Relaxed structures from a DFT study of C substituting for Si at the coincidence interface of B20 CoSi(001) with N-terminated TiN(111)

They can include metastable forms and reference structures, such as a clean host or a free molecule. Learned potentials proposed many of the starting structures, and made any amorphous part.

A periodic cell (CCo72N60Si71Ti45), relaxed in r2SCAN with the first 54 atoms held:
249
Lattice="8.7644 0 0 -4.3822 13.1466 0 0.7467 -0.1852 22.2947" pbc="T T T"
Ti 0.09 1.75 17.892
Ti 5.977 6.956 17.897
Ti 0.124 12.297 17.925
Ti 6.015 1.684 18.019
Ti 1.597 4.384 18.033
Ti 4.493 4.379 17.973
Ti 3.064 6.923 18.027
Ti 3.074 1.722 18.06
Ti 7.395 4.309 18.058
Ti 0.034 7.047 18.051
Ti 1.582 9.596 18.06
Ti 4.477 9.56 18.067
Ti -1.312 9.662 18.142
Ti -2.784 12.291 18.069
Ti 3.059 12.15 18.187
N 5.948 5.239 18.941
N 3.077 0.031 19.008
N 5.958 -0.015 18.958
N 1.532 2.603 18.969
N 4.574 2.638 19.04
N 7.462 2.602 19.043
N 3.011 5.203 19.038
N 0.084 5.272 19.012
N 8.906 0.105 19.114
N 4.559 7.703 19.064
N -1.406 7.953 19.092
N 0.186 10.664 19.104
N 1.567 7.877 19.211
N 3.033 10.432 19.178
N -2.846 10.471 19.238
Co 2.188 0.262 20.638
Si 5.327 7.133 20.629
Co -2.133 9.058 20.647
Co 2.132 9.245 20.639
Co 6.234 0.248 20.744
Si 5.294 2.733 20.652
Si 1.304 2.799 20.677
Si 0.887 11.247 20.675
Si -0.209 4.94 20.756
Co 2.172 4.979 20.778
Co 6.237 5.01 20.767
Si 1.281 7.085 20.806
Si -3.098 11.272 20.809
Si 8.546 0.301 20.894
Co 7.627 2.656 21.034
Co 3.392 11.308 21.538
Si 4.17 0.264 21.617
Si -0.113 9.065 21.648
Si 4.188 4.735 21.657
Co -0.956 6.961 21.7
Si 4.215 9.076 21.666
Co 3.294 2.582 21.787
Co 3.347 6.999 21.851
Co -1.056 11.274 21.852
Co 0.263 1.768 0.307
Co 4.804 1.871 0.521
Si 5.736 4.075 0.547
Si 1.212 4.098 0.645
Co 0.394 6.2 0.638
Co 4.798 10.547 0.634
Co 0.436 10.606 0.648
Si 1.298 12.816 0.617
Si -3.158 12.866 0.64
Co 4.801 6.243 0.685
Si 5.676 8.427 0.682
Si 1.268 8.487 0.727
Si 6.996 1.864 1.297
Si 2.646 1.843 1.491
Co -0.873 3.954 1.549
Si -1.719 6.2 1.464
Si 2.638 10.667 1.479
Co 3.514 12.776 1.534
Co 3.556 3.996 1.555
Si 2.656 6.237 1.564
Co -0.85 8.378 1.583
Co 3.538 8.412 1.605
Si -1.717 10.61 1.581
Co -0.852 12.779 1.565
Co 1.297 0.545 2.805
Co 5.698 0.55 2.78
Si 0.423 2.652 2.827
Si 4.846 2.66 2.824
Co 1.302 4.901 2.817
Co 5.704 4.897 2.796
Si 4.839 7.049 2.89
Si 0.444 7.052 2.89
Co 1.31 9.324 2.859
Co 5.689 9.303 2.86
Si 4.818 11.449 2.88
Si 0.45 11.46 2.893
Si 3.45 0.48 3.691
Si 7.815 0.491 3.656
Co 2.568 2.706 3.713
Co 6.954 2.703 3.714
Si -0.934 4.855 3.668
Si 3.453 4.852 3.682
Co -1.801 7.103 3.745
Si -0.931 9.246 3.729
Si 3.438 9.266 3.723
Co 2.583 11.499 3.749
Co 2.573 7.11 3.757
Co -1.801 11.49 3.772
Co 0.379 1.793 4.988
Co 4.768 1.79 4.996
Si 1.245 4.043 5.029
Si 5.624 4.024 5.03
Co 0.371 6.195 5.02
Co 4.75 6.179 5.012
Co 0.37 10.587 5.044
Co 4.746 10.581 5.048
Si 1.24 8.439 5.093
Si 5.629 8.427 5.08
Si -3.142 12.799 5.063
Si 1.242 12.797 5.083
Si 2.626 1.826 5.86
Si 6.995 1.829 5.864
Co -0.904 3.985 5.885
Co 3.482 3.973 5.907
Si -1.765 6.239 5.87
Si 2.605 6.24 5.888
Co 3.461 8.384 5.949
Si -1.748 10.622 5.939
Si 2.594 10.635 5.926
Co 3.471 12.741 5.942
Co -0.893 8.389 5.968
Co -0.886 12.735 5.968
Co 5.662 4.889 7.15
Co 1.311 0.506 7.183
Co 5.675 0.512 7.21
Si 0.446 2.682 7.169
Co 1.287 4.927 7.169
Si 4.764 7.043 7.225
Co 1.279 9.345 7.218
Co 5.697 9.29 7.2
Si 4.788 2.62 7.267
Si 0.417 7.092 7.312
Si 4.801 11.443 7.271
Si 0.391 11.43 7.459
Si -0.979 4.838 8.025
Si 7.769 0.423 8.104
Si 3.458 0.475 8.124
Co 2.585 2.676 8.088
Co 6.946 2.727 8.094
Si 3.372 4.823 8.053
Co -1.885 7.062 8.074
Si 3.349 9.162 8.124
Co 2.503 7.09 8.188
Si -0.89 9.217 8.194
Co -1.812 11.418 8.24
Co 2.426 11.529 8.442
Co 0.35 1.836 9.181
Co 0.24 6.104 9.31
Co 4.712 6.053 9.286
Co 4.669 10.498 9.263
Si 5.634 4.004 9.366
Si 1.311 4.102 9.393
Si 5.564 8.383 9.416
Si -3.184 12.859 9.434
Co 4.81 1.797 9.506
Co 0.33 10.431 9.98
Si 1.201 12.806 10.125
Si 7.083 1.839 10.224
Si 1.206 8.079 10.155
Si 2.309 1.884 10.339
Co 3.536 3.86 10.316
Co -1.124 8.135 10.25
Co -1.105 12.862 10.28
Co -0.713 4.017 10.417
Si 6.773 5.981 10.38
Co 3.591 7.975 10.394
Si 2.704 10.316 10.373
Si -2.048 10.383 10.368
Co 3.597 12.852 10.416
C 3.565 6.075 10.69
N 3.095 5.374 11.663
N 7.388 2.64 11.796
N 4.5 2.71 11.843
N 1.643 2.469 11.923
N 0.101 5.174 11.917
N 1.631 7.849 11.907
N 1.629 13.011 11.897
N 8.925 -0.052 12.018
N 6.054 5.434 11.974
N -2.73 10.5 11.989
N 0.185 10.531 11.971
N 3.051 -0.009 12.072
N -1.317 7.887 12.091
N 4.532 7.964 12.057
N 3.004 10.496 12.064
Ti 4.535 0.96 12.839
Ti 0.173 3.479 12.878
Ti 5.945 3.579 12.95
Ti 0.148 8.81 12.909
Ti 7.452 0.848 12.953
Ti 3.068 3.444 13.01
Ti 1.533 6.105 12.986
Ti 3.079 8.737 13.042
Ti -1.268 11.427 12.994
Ti 4.54 11.41 12.99
Ti 1.587 0.822 13.091
Ti -1.27 6.174 13.115
Ti 4.607 6.226 13.078
Ti 5.996 8.767 13.071
Ti 1.575 11.377 13.142
N 5.974 1.759 14.211
N 1.596 4.354 14.22
N 4.513 4.406 14.226
N 0.116 1.733 14.272
N 3.089 1.76 14.255
N 7.451 4.354 14.252
N 0.169 7.013 14.306
N 3.036 7.001 14.284
N 5.987 7.035 14.332
N 4.515 9.646 14.34
N -1.302 9.654 14.338
N -2.793 12.232 14.326
N 0.139 12.266 14.325
N 3.068 12.259 14.301
N 1.582 9.621 14.352
Ti 7.436 2.649 15.434
Ti 3.067 0.012 15.492
Ti 5.993 0.025 15.482
Ti 1.593 2.631 15.474
Ti 4.534 2.636 15.457
Ti 0.15 5.214 15.515
Ti 3.06 5.255 15.46
Ti 5.97 5.264 15.483
Ti -1.302 7.903 15.52
Ti 1.594 7.883 15.526
Ti 8.876 -0.048 15.555
Ti 4.493 7.888 15.554
Ti -2.787 10.511 15.566
Ti 0.124 10.494 15.556
Ti 3.07 10.503 15.586
N 1.601 0.866 16.726
N 4.514 0.911 16.704
N 7.43 0.871 16.689
N 0.117 3.502 16.684
N 3.043 3.495 16.694
N 5.983 3.494 16.675
N -1.307 6.131 16.707
N 1.573 6.126 16.73
N 4.489 6.103 16.707
N 1.617 11.392 16.747
N 3.039 8.73 16.801
N 0.121 8.782 16.793
N 5.982 8.778 16.762
N -1.347 11.397 16.758
N 4.509 11.37 16.816

A periodic cell (CCo72N60Si71Ti45), relaxed in r2SCAN with the first 54 atoms held:
249
Lattice="8.7644 0 0 -4.3822 13.1466 0 0.7467 -0.1852 22.2947" pbc="T T T"
Ti 0.09 1.75 17.892
Ti 5.977 6.956 17.897
Ti 0.124 12.297 17.925
Ti 6.015 1.684 18.019
Ti 1.597 4.384 18.033
Ti 4.493 4.379 17.973
Ti 3.064 6.923 18.027
Ti 3.074 1.722 18.06
Ti 7.395 4.309 18.058
Ti 0.034 7.047 18.051
Ti 1.582 9.596 18.06
Ti 4.477 9.56 18.067
Ti -1.312 9.662 18.142
Ti -2.784 12.291 18.069
Ti 3.059 12.15 18.187
N 5.948 5.239 18.941
N 3.077 0.031 19.008
N 5.958 -0.015 18.958
N 1.532 2.603 18.969
N 4.574 2.638 19.04
N 7.462 2.602 19.043
N 3.011 5.203 19.038
N 0.084 5.272 19.012
N 8.906 0.105 19.114
N 4.559 7.703 19.064
N -1.406 7.953 19.092
N 0.186 10.664 19.104
N 1.567 7.877 19.211
N 3.033 10.432 19.178
N -2.846 10.471 19.238
Co 2.188 0.262 20.638
Si 5.327 7.133 20.629
Co -2.133 9.058 20.647
Co 2.132 9.245 20.639
Co 6.234 0.248 20.744
Si 5.294 2.733 20.652
Si 1.304 2.799 20.677
Si 0.887 11.247 20.675
Si -0.209 4.94 20.756
Co 2.172 4.979 20.778
Co 6.237 5.01 20.767
Si 1.281 7.085 20.806
Si -3.098 11.272 20.809
Si 8.546 0.301 20.894
Co 7.627 2.656 21.034
Co 3.392 11.308 21.538
Si 4.17 0.264 21.617
Si -0.113 9.065 21.648
Si 4.188 4.735 21.657
Co -0.956 6.961 21.7
Si 4.215 9.076 21.666
Co 3.294 2.582 21.787
Co 3.347 6.999 21.851
Co -1.056 11.274 21.852
Co 0.281 1.768 0.302
Co 4.831 1.874 0.507
Si 5.765 4.081 0.539
Si 1.235 4.105 0.641
Co 0.419 6.206 0.636
Co 4.817 10.546 0.627
Co 0.459 10.61 0.637
Si 1.323 12.821 0.612
Si -3.137 12.872 0.639
Co 4.827 6.247 0.676
Si 5.698 8.434 0.678
Si 1.287 8.495 0.723
Si 7.025 1.872 1.286
Si 2.686 1.847 1.485
Co -0.838 3.96 1.546
Co 3.593 4.001 1.547
Si -1.685 6.208 1.459
Si 2.668 10.674 1.472
Co 3.546 12.779 1.532
Si 2.694 6.244 1.559
Co -0.819 8.384 1.581
Co 3.57 8.415 1.602
Si -1.681 10.616 1.576
Co -0.818 12.782 1.559
Co 1.348 0.549 2.796
Co 5.751 0.556 2.77
Si 0.477 2.659 2.813
Si 4.901 2.669 2.807
Co 1.357 4.907 2.807
Co 5.762 4.903 2.786
Si 0.5 7.065 2.88
Si 4.898 7.062 2.876
Co 1.363 9.331 2.851
Co 5.744 9.31 2.853
Si 0.501 11.468 2.882
Si 4.869 11.456 2.869
Si 7.873 0.5 3.649
Si 3.51 0.487 3.681
Co 2.629 2.712 3.692
Co 7.017 2.709 3.695
Si -0.869 4.866 3.661
Si 3.52 4.864 3.666
Co -1.734 7.117 3.735
Co 2.635 7.124 3.743
Si -0.867 9.259 3.727
Si 3.499 9.28 3.715
Co 2.639 11.506 3.736
Co -1.742 11.495 3.761
Co 0.457 1.804 4.972
Co 4.851 1.801 4.972
Si 5.713 4.035 5.01
Si 1.324 4.053 5.011
Co 0.461 6.206 5.003
Co 4.844 6.192 4.987
Co 0.453 10.596 5.032
Co 4.827 10.589 5.034
Si -3.066 12.811 5.046
Si 1.324 8.458 5.094
Si 5.726 8.452 5.075
Si 1.32 12.807 5.072
Si 2.715 1.842 5.838
Si 7.083 1.849 5.849
Co -0.813 4 5.881
Co 3.575 3.977 5.867
Si -1.659 6.255 5.85
Si 2.709 6.253 5.853
Co 3.564 8.409 5.928
Si -1.656 10.64 5.931
Si 2.676 10.651 5.92
Co -0.798 12.754 5.945
Co 3.553 12.753 5.924
Co -0.802 8.424 5.98
Si 0.544 2.699 7.149
Co 1.411 4.925 7.143
Co 5.795 4.886 7.122
Co 1.402 0.534 7.153
Co 5.781 0.523 7.188
Si 4.905 2.635 7.229
Si 4.922 7.069 7.176
Co 5.802 9.316 7.219
Co 1.384 9.363 7.231
Si 4.897 11.463 7.249
Si 0.539 7.118 7.281
Si 0.489 11.44 7.493
Si 3.522 4.812 7.998
Co -1.699 7.04 8.036
Si 3.56 0.495 8.089
Si 7.876 0.45 8.073
Co 2.7 2.7 8.075
Co 7.06 2.755 8.085
Si -0.832 4.876 8.058
Co 2.657 7.095 8.092
Si 3.474 9.192 8.088
Co -1.715 11.482 8.15
Si -0.818 9.271 8.305
Co 2.579 11.53 8.391
Co 0.452 1.86 9.171
Co 4.842 6.108 9.17
Si 5.701 4.021 9.342
Co 0.581 6.153 9.312
Co 4.821 10.505 9.319
Co 4.92 1.811 9.428
Si 1.39 4.056 9.368
Si 5.762 8.352 9.385
Si -3.035 12.89 9.387
Co 0.51 10.416 9.945
Si 1.319 12.836 10.128
Si 7.171 1.85 10.208
Si 2.786 6.036 10.224
Co 3.705 8.135 10.243
Co -1.002 7.952 10.296
Si 1.328 8.168 10.262
Co -0.993 13.017 10.307
Si 2.366 1.932 10.383
Co 3.627 3.86 10.39
Co -0.641 4.057 10.366
Si 6.771 5.922 10.418
Si 2.775 10.313 10.352
Co 3.714 12.882 10.352
C -3.159 10.509 10.816
N 7.375 2.647 11.793
N 3.032 5.248 11.824
N 1.622 2.466 11.945
N 4.477 2.692 11.876
N 0.053 5.165 11.939
N 0.11 10.547 11.905
N 1.574 13.032 11.931
N 8.887 -0.075 12.037
N 6.006 5.397 11.981
N 1.528 7.85 12.024
N 4.47 7.926 12.008
N -2.802 10.491 11.976
N 2.993 -0.034 12.052
N -1.392 7.896 12.068
N 2.997 10.533 12.063
Ti 7.421 0.856 12.933
Ti 4.489 0.955 12.87
Ti 0.145 3.478 12.896
Ti 0.06 8.845 12.911
Ti 3.029 3.512 12.974
Ti 5.921 3.552 12.975
Ti 1.509 6.095 13.009
Ti 4.507 6.192 12.993
Ti 3.041 8.743 12.988
Ti -1.268 11.433 13.044
Ti 1.556 0.816 13.109
Ti -1.308 6.155 13.103
Ti 5.939 8.668 13.146
Ti 1.526 11.379 13.088
Ti 4.417 11.455 13.156
N 5.946 1.761 14.215
N 1.56 4.341 14.25
N 4.484 4.397 14.238
N 0.086 1.729 14.283
N 3.059 1.745 14.279
N 7.424 4.352 14.262
N 0.126 6.994 14.326
N 3.005 6.998 14.29
N 5.941 7.009 14.322
N -1.349 9.647 14.317
N 1.551 9.62 14.347
N 4.474 9.634 14.345
N -2.814 12.23 14.343
N 0.106 12.264 14.313
N 3.018 12.266 14.321
Ti 7.408 2.642 15.441
Ti 3.028 -0.007 15.506
Ti 5.969 0.017 15.465
Ti 1.576 2.616 15.484
Ti 4.502 2.621 15.469
Ti 0.109 5.207 15.538
Ti 3.033 5.242 15.469
Ti 5.948 5.279 15.476
Ti -1.328 7.909 15.525
Ti 1.561 7.874 15.527
Ti 4.451 7.884 15.543
Ti 0.091 10.482 15.548
Ti 8.863 -0.046 15.572
Ti -2.809 10.506 15.572
Ti 3.037 10.481 15.596
N 1.589 0.861 16.734
N 4.5 0.905 16.705
N 7.41 0.869 16.694
N 0.102 3.498 16.687
N 3.029 3.493 16.702
N 5.964 3.493 16.673
N -1.324 6.128 16.709
N 1.557 6.125 16.734
N 4.473 6.103 16.708
N 1.598 11.384 16.746
N 3.021 8.724 16.802
N 0.107 8.78 16.794
N 5.961 8.77 16.762
N -1.359 11.386 16.765
N 4.489 11.363 16.821

A periodic cell (CCo72N60Si71Ti45), relaxed in r2SCAN with the first 54 atoms held:
249
Lattice="8.7644 0 0 -4.3822 13.1466 0 0.7467 -0.1852 22.2947" pbc="T T T"
Ti 0.09 1.75 17.892
Ti 5.977 6.956 17.897
Ti 0.124 12.297 17.925
Ti 6.015 1.684 18.019
Ti 1.597 4.384 18.033
Ti 4.493 4.379 17.973
Ti 3.064 6.923 18.027
Ti 3.074 1.722 18.06
Ti 7.395 4.309 18.058
Ti 0.034 7.047 18.051
Ti 1.582 9.596 18.06
Ti 4.477 9.56 18.067
Ti -1.312 9.662 18.142
Ti -2.784 12.291 18.069
Ti 3.059 12.15 18.187
N 5.948 5.239 18.941
N 3.077 0.031 19.008
N 5.958 -0.015 18.958
N 1.532 2.603 18.969
N 4.574 2.638 19.04
N 7.462 2.602 19.043
N 3.011 5.203 19.038
N 0.084 5.272 19.012
N 8.906 0.105 19.114
N 4.559 7.703 19.064
N -1.406 7.953 19.092
N 0.186 10.664 19.104
N 1.567 7.877 19.211
N 3.033 10.432 19.178
N -2.846 10.471 19.238
Co 2.188 0.262 20.638
Si 5.327 7.133 20.629
Co -2.133 9.058 20.647
Co 2.132 9.245 20.639
Co 6.234 0.248 20.744
Si 5.294 2.733 20.652
Si 1.304 2.799 20.677
Si 0.887 11.247 20.675
Si -0.209 4.94 20.756
Co 2.172 4.979 20.778
Co 6.237 5.01 20.767
Si 1.281 7.085 20.806
Si -3.098 11.272 20.809
Si 8.546 0.301 20.894
Co 7.627 2.656 21.034
Co 3.392 11.308 21.538
Si 4.17 0.264 21.617
Si -0.113 9.065 21.648
Si 4.188 4.735 21.657
Co -0.956 6.961 21.7
Si 4.215 9.076 21.666
Co 3.294 2.582 21.787
Co 3.347 6.999 21.851
Co -1.056 11.274 21.852
Co 0.262 1.77 0.306
Co 4.803 1.874 0.522
Si 5.737 4.078 0.547
Si 1.213 4.1 0.645
Co 0.397 6.204 0.638
Co 0.437 10.612 0.647
Co 4.797 10.552 0.634
Si 1.298 12.822 0.619
Si -3.158 12.87 0.641
Co 4.804 6.247 0.682
Si 5.679 8.433 0.679
Si 1.27 8.493 0.725
Si 6.995 1.871 1.298
Si 2.644 1.849 1.493
Co -0.872 3.959 1.549
Si -1.715 6.207 1.464
Si 2.64 10.677 1.478
Co 3.512 12.786 1.536
Co 3.557 4.001 1.554
Si 2.66 6.242 1.563
Co -0.846 8.387 1.582
Co 3.541 8.42 1.604
Si -1.714 10.621 1.582
Co -0.853 12.788 1.566
Co 1.293 0.556 2.805
Co 5.695 0.562 2.782
Si 0.421 2.661 2.832
Si 4.844 2.668 2.829
Co 1.306 4.907 2.815
Co 5.71 4.904 2.794
Si 0.452 7.062 2.885
Si 4.848 7.06 2.882
Co 1.315 9.338 2.853
Co 5.694 9.317 2.853
Si 0.451 11.475 2.893
Si 4.819 11.465 2.879
Si 3.445 0.494 3.695
Si 7.81 0.507 3.662
Co 2.564 2.715 3.714
Co 6.952 2.714 3.719
Si -0.929 4.864 3.669
Si 3.459 4.86 3.679
Co -1.79 7.117 3.737
Co 2.582 7.124 3.747
Si -0.923 9.264 3.723
Si 3.445 9.286 3.716
Co 2.581 11.522 3.75
Co -1.803 11.509 3.773
Co 0.365 1.806 4.996
Co 4.757 1.803 5.005
Si 5.628 4.034 5.028
Si 1.246 4.051 5.032
Co 0.39 6.206 5.012
Co 4.766 6.196 4.998
Co 0.376 10.609 5.042
Co 4.749 10.604 5.044
Si 1.256 8.458 5.081
Si 5.648 8.452 5.065
Si -3.15 12.82 5.076
Si 1.237 12.819 5.099
Si 2.608 1.841 5.869
Si 6.976 1.856 5.883
Co -0.9 4.012 5.893
Co 3.488 3.973 5.895
Si -1.74 6.259 5.862
Si 2.631 6.256 5.868
Co 3.487 8.414 5.93
Si -1.743 10.644 5.933
Si 2.6 10.661 5.917
Co -0.875 8.413 5.954
Co -0.898 12.76 5.978
Co 3.456 12.771 5.966
Co 5.698 4.906 7.132
Co 1.269 0.543 7.203
Co 5.634 0.537 7.242
Si 0.406 2.697 7.188
Co 1.314 4.943 7.162
Si 4.825 7.075 7.188
Co 5.715 9.312 7.19
Co 1.3 9.362 7.2
Si 4.775 2.635 7.307
Si 0.45 7.113 7.282
Si 4.787 11.478 7.274
Si 0.395 11.447 7.462
Si 3.429 4.814 8.023
Si 3.399 0.49 8.134
Si 7.698 0.513 8.129
Co 2.522 2.717 8.086
Co 6.939 2.762 8.068
Si -0.941 4.866 8.073
Co -1.802 7.068 8.068
Co 2.56 7.118 8.117
Si 3.383 9.216 8.097
Si -0.868 9.246 8.193
Co -1.82 11.439 8.212
Co 2.421 11.581 8.476
Co 4.759 6.117 9.185
Co 0.289 1.868 9.285
Co 0.439 6.176 9.332
Co 4.698 10.549 9.262
Si 5.631 4.009 9.371
Si 1.302 4.098 9.388
Si 5.605 8.402 9.388
Co 4.583 1.815 9.529
Si -3.271 12.83 9.457
Co 0.305 10.477 9.99
Si 1.14 12.848 10.061
Si 2.693 6.045 10.235
Si 2.3 1.869 10.341
Co -1.102 8.137 10.259
Co 3.596 8.145 10.267
Si 1.208 8.191 10.26
Co -1.173 12.822 10.286
Co 3.552 3.916 10.404
Co -0.714 4.105 10.388
Si 6.754 6.013 10.368
Si 2.709 10.31 10.362
Si -2.047 10.428 10.38
Co 7.868 0.047 10.501
C 7.884 1.915 10.687
N 7.491 2.604 11.707
N 6.099 -0.096 11.798
N 4.537 2.696 11.774
N 3.035 5.255 11.827
N 1.67 2.472 11.932
N 0.08 5.174 11.965
N 6.041 5.429 11.95
N 1.557 7.858 12
N 4.48 7.931 11.987
N -2.738 10.486 12.001
N 0.178 10.529 11.982
N 8.945 -0.078 12.075
N 3.073 -0.015 12.083
N -1.338 7.888 12.09
N 3.018 10.523 12.053
Ti 4.581 0.985 12.736
Ti 0.229 3.524 12.946
Ti 7.468 0.776 13.049
Ti 3.077 3.504 12.978
Ti 5.962 3.566 12.956
Ti 1.544 6.107 13.016
Ti 4.537 6.209 12.966
Ti 3.066 8.741 13.014
Ti 0.107 8.82 12.97
Ti -1.273 11.429 13.004
Ti 4.555 11.39 13.021
Ti 1.615 0.822 13.098
Ti -1.291 6.171 13.113
Ti 5.968 8.746 13.057
Ti 1.575 11.368 13.106
N 5.974 1.751 14.188
N 1.599 4.34 14.249
N 7.449 4.346 14.247
N 4.531 4.394 14.21
N 0.129 1.726 14.288
N 3.104 1.746 14.263
N 0.15 6.999 14.33
N 3.031 6.999 14.283
N 5.962 7.021 14.311
N -1.322 9.64 14.344
N 1.579 9.628 14.348
N 4.504 9.631 14.334
N -2.784 12.226 14.34
N 3.064 12.249 14.311
N 0.145 12.253 14.322
Ti 4.543 2.602 15.446
Ti 7.436 2.643 15.439
Ti 3.071 -0.001 15.496
Ti 5.983 0.03 15.476
Ti 1.597 2.611 15.488
Ti 0.125 5.209 15.53
Ti 3.061 5.238 15.451
Ti 5.966 5.258 15.47
Ti -1.316 7.901 15.536
Ti 1.584 7.883 15.537
Ti 4.48 7.867 15.536
Ti 8.885 -0.05 15.565
Ti -2.787 10.497 15.572
Ti 0.12 10.491 15.56
Ti 3.06 10.514 15.575
N 1.606 0.861 16.732
N 4.513 0.905 16.707
N 7.428 0.865 16.691
N 0.121 3.497 16.686
N 3.048 3.488 16.694
N 5.981 3.488 16.668
N -1.315 6.123 16.708
N 1.575 6.124 16.73
N 4.488 6.098 16.704
N 1.614 11.387 16.747
N 3.039 8.731 16.797
N 0.116 8.779 16.796
N 5.971 8.772 16.762
N -1.348 11.387 16.763
N 4.506 11.363 16.821
